Relaxed crystal structures

NaVF3 (Imma), relaxed in r2SCAN+U:
{"group": "Imma", "cell": {"a": 5.689, "b": 7.885, "c": 5.577}, "sites": [["Na", "4e", 0, 0.25, 0.5305], ["V", "4a", 0, 0, 0], ["F", "4e", 0, 0.25, 0.1275], ["F", "8g", 0.25, 0.9294, 0.25]]}

ZnVF4 (Cmmm), relaxed in r2SCAN+U:
{"group": "Cmmm", "cell": {"a": 6.765, "b": 6.753, "c": 3.158}, "sites": [["V", "2a", 0, 0, 0], ["Zn", "2c", 0.5, 0, 0.5], ["F", "4g", 0.3077, 0, 0], ["F", "4j", 0, 0.2023, 0.5]]}

CdVF4 (Cmmm), relaxed in r2SCAN+U:
{"group": "Cmmm", "cell": {"a": 7.037, "b": 7.021, "c": 3.37}, "sites": [["V", "2a", 0, 0, 0], ["Cd", "2c", 0.5, 0, 0.5], ["F", "4g", 0.2945, 0, 0], ["F", "4j", 0, 0.1825, 0.5]]}

CdVF4 (P21/c), relaxed in r2SCAN+U:
{"group": "P2_1/c", "cell": {"a": 5.934, "b": 4.986, "c": 5.914, "beta": 109.71}, "sites": [["V", "2a", 0, 0, 0], ["Cd", "2d", 0.5, 0, 0.5], ["F", "4e", 0.8654, 0.3025, 0.1661], ["F", "4e", 0.3434, 0.1596, 0.1284]]}

CdVF4 (P2/c), relaxed in r2SCAN+U:
{"group": "P2/c", "cell": {"a": 4.944, "b": 5.956, "c": 5.544, "beta": 92.06}, "sites": [["V", "2e", 0, 0.1469, 0.25], ["Cd", "2f", 0.5, 0.6685, 0.25], ["F", "4g", 0.2586, 0.3829, 0.409], ["F", "4g", 0.2226, 0.1034, 0.9362]]}

CdVF4 (P21/c), relaxed in r2SCAN+U:
{"group": "P2_1/c", "cell": {"a": 5.333, "b": 5.312, "c": 5.311, "beta": 88.12}, "sites": [["V", "2a", 0, 0, 0], ["Cd", "2d", 0.5, 0, 0.5], ["F", "4e", 0.3321, 0.3476, 0.3585], ["F", "4e", 0.154, 0.6774, 0.815]]}

InVF3 (Pm-3m), relaxed in r2SCAN+U:
{"group": "Pm-3m", "cell": {"a": 4.187}, "sites": [["In", "1a", 0, 0, 0], ["V", "1b", 0.5, 0.5, 0.5], ["F", "3c", 0, 0.5, 0.5]]}
